Relaxed structures from a DFT study of gaseous GaMe2(AsH3); name: (arsine)dimethylgallium

They can include metastable forms and fragments. An ion may have rearranged or come apart. Learned potentials proposed many of the starting structures.

The neutral form of GaMe2(AsH3) (1 As, 2 C, 1 Ga and 9 H atoms, doublet), relaxed in ωB97X-D3(BJ):
13
pbc="F F F"
Ga -0.869 -0.299 0.249
C 0.182 -1.95 0.646
H 0.26 -2.621 -0.223
H -0.307 -2.511 1.459
H 1.201 -1.693 0.983
C -0.704 1.291 1.446
H -1.064 2.218 0.972
H -1.304 1.128 2.356
H 0.343 1.44 1.759
As 0.398 0.576 -1.892
H -0.274 1.755 -2.548
H 1.826 1.032 -2.14
H 0.313 -0.364 -3.067

The cation of GaMe2(AsH3) (1 As, 2 C, 1 Ga and 9 H atoms, charge +1, singlet), relaxed in ωB97X-D3(BJ):
13
pbc="F F F"
Ga -0.192 -0.15 0.53
C 0.271 -2.014 0.705
H -0.208 -2.601 -0.095
H -0.053 -2.409 1.678
H 1.361 -2.145 0.614
C -0.991 1.423 1.307
H -1.818 1.779 0.673
H -1.381 1.211 2.313
H -0.246 2.231 1.377
As 0.646 0.548 -1.817
H 0.406 1.958 -2.26
H 2.118 0.401 -2.055
H 0.088 -0.231 -2.97

The anion of GaMe2(AsH3) (1 As, 2 C, 1 Ga and 9 H atoms, charge -1, singlet), relaxed in ωB97X-D3(BJ):
13
pbc="F F F"
Ga -1.067 -0.312 0.01
C 0.125 -1.839 0.779
H 0.314 -2.661 0.064
H -0.425 -2.273 1.639
H 1.097 -1.476 1.163
C -0.693 1.117 1.481
H -1.007 2.14 1.199
H -1.288 0.825 2.37
H 0.368 1.148 1.795
As 0.603 0.662 -2.019
H -0.253 1.769 -2.597
H 1.894 1.211 -2.739
H 0.33 -0.313 -3.145
